Relaxed surfaces of Ag2Ga2Te3Se (C2)

Miller indices refer to the conventional cell with roughly a = 13.5 Å, b = 6.4 Å, c = 6.3 Å, beta = 116.9°. A slab's termination, or an adsorbate's site, needn't be the most stable one. Unless it was free, the lattice is the bulk crystal's, which may come from another functional.

A (101) slab (8 Ag, 8 Ga, 4 Se and 12 Te atoms), relaxed in RPBE with the first 16 atoms held:
32
Lattice="6.4615 0 0 0 17.509 0 0 0 21.238" pbc="T T F"
Te 1.526 11.18 9.428
Ag 3.227 13.444 9.424
Ga 3.1 4.779 9.52
Se 1.727 6.886 9.507
Ga 3.1 8.993 9.494
Te 1.38 15.64 9.507
Ag 3.227 0.328 9.59
Te 1.526 2.591 9.586
Ag 6.458 6.985 11.648
Se 4.958 0.427 11.731
Ga 6.331 2.534 11.718
Te 4.757 4.721 11.652
Te 4.611 9.181 11.731
Ga 6.331 15.828 11.744
Ag 6.458 11.377 11.814
Te 4.757 13.641 11.81
Te 4.497 0.052 6.986
Te 4.308 4.695 7.173
Se 4.84 13.381 7.181
Te 4.613 9.105 7.258
Ag 5.761 2.416 7.825
Ag 6.028 6.684 7.948
Ga 5.831 11.305 7.93
Ga 5.761 15.57 7.876
Ag 2.797 0.628 13.29
Ga 2.601 13.517 13.308
Ag 2.53 4.896 13.413
Ga 2.53 9.252 13.362
Te 1.383 15.717 13.98
Te 1.077 2.617 14.065
Se 1.609 11.44 14.057
Te 1.266 7.26 14.252

A (101) slab with N added as an adsorbate (8 Ag, 8 Ga, 1 N, 4 Se and 12 Te atoms, net moment 1 μB), relaxed in RPBE with the first 16 atoms held:
33
Lattice="6.4615 0 0 0 17.509 0 0 0 21.238" pbc="T T F"
Te 4.497 0.052 5.736
Te 4.308 4.695 5.923
Se 4.84 13.381 5.931
Te 4.613 9.105 6.008
Ag 5.761 2.416 6.575
Ga 5.761 15.57 6.626
Ag 6.028 6.684 6.698
Ga 5.831 11.305 6.68
Ga 3.1 8.993 8.244
Te 1.526 11.18 8.178
Ag 3.227 13.444 8.174
Ag 3.227 0.328 8.34
Te 1.526 2.591 8.336
Ga 3.1 4.779 8.27
Se 1.727 6.886 8.257
Te 1.38 15.64 8.257
Se 4.986 0.473 10.416
Ag 6.171 11.225 10.424
Te 4.767 4.725 10.457
Te 4.865 13.768 10.48
Ga 6.401 15.984 10.528
Ga 6.458 2.576 10.584
Ag 0.404 6.73 10.614
Te 4.426 8.993 10.552
Ag 2.946 0.66 12.057
Ga 2.271 8.82 12.126
Ga 2.79 13.782 12.099
Ag 2.681 4.674 12.272
N 2.801 11.94 12.424
Se 1.28 11.014 12.724
Te 1.405 15.859 12.785
Te 1.107 2.492 12.955
Te 1.234 6.84 13.284

A (101) slab with N added as an adsorbate (8 Ag, 8 Ga, 1 N, 4 Se and 12 Te atoms, net moment 1 μB), relaxed in RPBE with the first 16 atoms held:
33
Lattice="6.4615 0 0 0 17.509 0 0 0 21.238" pbc="T T F"
Te 4.497 0.052 5.736
Te 4.308 4.695 5.923
Se 4.84 13.381 5.931
Te 4.613 9.105 6.008
Ag 5.761 2.416 6.575
Ga 5.761 15.57 6.626
Ag 6.028 6.684 6.698
Ga 5.831 11.305 6.68
Ga 3.1 8.993 8.244
Te 1.526 11.18 8.178
Ag 3.227 13.444 8.174
Ag 3.227 0.328 8.34
Te 1.526 2.591 8.336
Ga 3.1 4.779 8.27
Se 1.727 6.886 8.257
Te 1.38 15.64 8.257
Te 4.782 4.642 10.449
Te 4.642 9.192 10.433
Te 4.841 13.923 10.462
Ag 0.303 6.683 10.62
Ag 6.364 11.492 10.594
Ga 0.066 16.268 10.591
N 5.822 0.559 10.684
Ga 0.113 2.425 10.704
Se 3.98 0.74 10.77
Ga 2.743 13.583 11.964
Ga 2.604 9.359 12.074
Ag 2.672 5.046 12.242
Se 1.684 11.545 12.726
Ag 2.289 0.54 12.937
Te 1.233 15.493 12.936
Te 1.043 2.932 13.117
Te 1.376 7.415 13.122

A (101) slab (8 Ag, 8 Ga, 4 Se and 12 Te atoms), relaxed in RPBE with the first 16 atoms held:
32
Lattice="6.4615 0 0 0 17.509 0 0 0 21.238" pbc="T T F"
Te 4.497 0.052 5.736
Te 4.308 4.695 5.923
Se 4.84 13.381 5.931
Te 4.613 9.105 6.008
Ag 5.761 2.416 6.575
Ga 5.761 15.57 6.626
Ag 6.028 6.684 6.698
Ga 5.831 11.305 6.68
Ga 3.1 8.993 8.244
Te 1.526 11.18 8.178
Ag 3.227 13.444 8.174
Ag 3.227 0.328 8.34
Te 1.526 2.591 8.336
Ga 3.1 4.779 8.27
Se 1.727 6.886 8.257
Te 1.38 15.64 8.257
Se 4.96 0.442 10.476
Te 4.708 4.724 10.498
Te 4.606 9.096 10.462
Te 4.837 13.612 10.488
Ga 6.349 15.939 10.525
Ga 6.443 2.591 10.588
Ag 0.338 6.68 10.614
Ag 0.013 11.259 10.64
Ga 2.684 13.524 11.964
Ag 2.848 0.612 12.095
Ga 2.582 9.307 12.118
Ag 2.498 4.969 12.282
Te 1.42 15.672 12.724
Se 1.674 11.494 12.817
Te 1.148 2.61 12.925
Te 1.316 7.376 13.162

A (101) slab with CO added as an adsorbate (8 Ag, 1 C, 8 Ga, 1 O, 4 Se and 12 Te atoms), relaxed in r2SCAN+rVV10 with the first 16 atoms held:
34
Lattice="6.2912 0 0 0 16.9383 0 0 0 21.0697" pbc="T T F"
Te 4.31 0.086 5.74
Te 4.161 4.571 5.922
Se 4.703 12.983 5.914
Te 4.48 8.824 6.013
Ga 5.576 15.111 6.641
Ag 5.544 2.344 6.678
Ga 5.644 10.972 6.712
Ag 5.806 6.489 6.84
Te 1.482 10.858 8.14
Ag 3.153 13.053 8.101
Ga 3.013 4.648 8.226
Se 1.683 6.693 8.209
Ga 3.013 8.738 8.192
Te 1.339 15.162 8.209
Ag 3.153 0.333 8.317
Te 1.482 2.527 8.278
Se 4.781 0.468 10.364
Ga 6.251 2.501 10.445
Te 4.568 4.594 10.387
Ag 0.287 6.54 10.442
Te 4.488 8.817 10.357
Te 4.733 13.216 10.369
Ga 6.193 15.492 10.414
Ag 0.034 10.919 10.538
Ga 2.607 13.146 11.775
Ga 2.463 9.044 11.929
Ag 2.335 4.884 12.001
Ag 3.041 0.71 12.413
Te 1.412 15.265 12.541
Se 1.636 11.185 12.662
Te 1.056 2.566 12.753
Te 1.188 7.194 12.974
C 4.202 0.833 14.253
O 4.366 1.164 15.321
